Relaxed structures: I4/mmm HfH2(101) on Fm-3m Cu(111)

4 cells of HfH2(101) on 7 of Cu(111), with [010] along [2-31]; the film is strained by +4.8% and −3.2% in the plane and −0.6% along its normal. The learned potential PET-MAD placed the film on the substrate, for up to three pairs of terminations. DFT then relaxed up to 6 Å on each side of the interface, with the rest of the substrate held and the rest of the film rigid, and the same atoms of each slab alone.

The interface (42 Cu, 32 H and 16 Hf atoms), relaxed in r2SCAN+rVV10:
90
Lattice="-1.262 6.5574 0 -5.0479 -4.3716 0 0 0 34.56" pbc="T T F"
Cu -5.047 -1.462 6.501
Cu -2.523 -1.462 6.501
Cu -3.785 0.724 6.501
Cu -1.261 0.724 6.501
Cu -5.047 2.91 6.501
Cu -2.523 2.91 6.501
Cu -1.261 5.095 6.501
Cu -5.048 -2.92 8.528
Cu -3.786 -0.734 8.528
Cu -1.262 -0.734 8.528
Cu -5.048 1.452 8.528
Cu -2.524 1.452 8.528
Cu -3.786 3.638 8.528
Cu -1.262 3.638 8.528
Cu -3.781 -2.184 10.561
Cu -5.043 0.002 10.561
Cu -2.519 0.002 10.561
Cu -6.305 2.188 10.561
Cu -3.781 2.188 10.561
Cu -1.257 2.188 10.561
Cu -2.519 4.374 10.561
Cu -2.514 -1.45 12.603
Cu -5.056 -1.444 12.605
Cu -3.788 0.749 12.603
Cu -1.276 0.728 12.604
Cu -5.051 2.909 12.605
Cu -2.512 2.913 12.601
Cu -1.265 5.106 12.652
Cu -5.069 -2.933 14.598
Cu -3.792 -0.696 14.596
Cu -3.753 3.639 14.597
Cu -1.262 -0.699 14.715
Cu -5.024 1.45 14.717
Cu -2.522 1.463 14.681
Cu -1.28 3.633 14.715
Cu -3.785 -2.181 16.462
Cu -5.111 -0.101 16.777
Cu -2.629 0.035 16.767
Cu -1.235 2.095 16.777
Cu -6.187 2.191 16.779
Cu -3.715 2.269 16.776
Cu -2.586 4.491 16.778
H -3.143 -0.317 18.627
H -0.685 1.848 18.624
H -3.789 2.891 18.625
H -1.277 5.115 18.713
Hf -3.806 -2.17 19.023
Hf -1.263 0.006 19.158
Hf -4.454 1.095 19.165
Hf -1.92 3.31 19.161
H -5.035 -0.734 19.867
H -2.525 1.477 19.883
H -5.669 2.597 19.867
H -3.184 4.758 19.867
H -3.701 -2.136 21.203
H -1.177 0.052 21.235
H -4.332 1.142 21.237
H -1.808 3.326 21.236
Hf -4.948 -0.686 21.911
Hf -2.435 1.508 21.918
Hf -5.586 2.612 21.91
Hf -3.075 4.784 21.914
H -3.028 -0.303 22.58
H -0.504 1.883 22.578
H -3.66 2.976 22.58
H -1.13 5.163 22.582
H -4.721 -0.604 23.967
H -2.197 1.582 23.967
H -5.352 2.675 23.967
H -2.828 4.86 23.967
Hf -5.332 -2.423 24.615
Hf -2.808 -0.237 24.615
Hf -5.963 0.856 24.615
Hf -3.439 3.042 24.615
H -3.411 -2.049 25.345
H -0.887 0.136 25.345
H -4.042 1.229 25.345
H -1.518 3.415 25.345
H -5.111 -2.371 26.687
H -2.587 -0.186 26.687
H -5.742 0.907 26.687
H -3.218 3.093 26.687
Hf -3.197 -2.001 27.357
Hf -0.673 0.185 27.357
Hf -3.828 1.278 27.357
Hf -1.304 3.464 27.357
H -4.455 -0.537 28.137
H -1.931 1.649 28.137
H -5.086 2.742 28.137
H -2.562 4.928 28.137

The strained slab of I4/mmm HfH2(101) alone (32 H and 16 Hf atoms), relaxed in r2SCAN+rVV10:
48
Lattice="-1.262 6.5574 0 -5.0479 -4.3716 0 0 0 23.04" pbc="T T F"
H -3.632 -0.398 6.673
H -1.108 1.787 6.673
H -4.263 2.88 6.673
H -1.739 5.066 6.673
Hf -4.271 -2.219 7.508
Hf -1.747 -0.033 7.508
Hf -4.902 1.059 7.508
Hf -2.377 3.245 7.508
H -4.857 -4.033 8.115
H -2.333 -1.847 8.115
H -5.488 -0.754 8.115
H -2.964 1.432 8.115
H -3.977 -2.172 9.473
H -1.453 0.013 9.473
H -4.608 1.106 9.473
H -2.084 3.292 9.473
Hf -5.178 -0.704 10.186
Hf -2.654 1.482 10.186
Hf -5.809 2.575 10.186
Hf -3.285 4.761 10.186
H -3.242 -0.331 10.839
H -0.718 1.855 10.839
H -3.873 2.948 10.839
H -1.349 5.134 10.839
H -4.853 -0.643 12.208
H -2.329 1.543 12.208
H -5.484 2.636 12.208
H -2.96 4.822 12.208
Hf -2.941 -0.275 12.856
Hf -0.417 1.91 12.856
Hf -3.572 3.003 12.856
Hf -1.048 5.189 12.856
H -3.544 -2.088 13.586
H -1.02 0.098 13.586
H -4.175 1.191 13.586
H -1.651 3.376 13.586
H -5.243 -2.41 14.928
H -2.719 -0.224 14.928
H -5.874 0.869 14.928
H -3.35 3.054 14.928
Hf -3.329 -2.039 15.599
Hf -0.805 0.146 15.599
Hf -3.96 1.239 15.599
Hf -1.436 3.425 15.599
H -4.588 -0.575 16.378
H -2.064 1.61 16.378
H -5.219 2.703 16.378
H -2.695 4.889 16.378
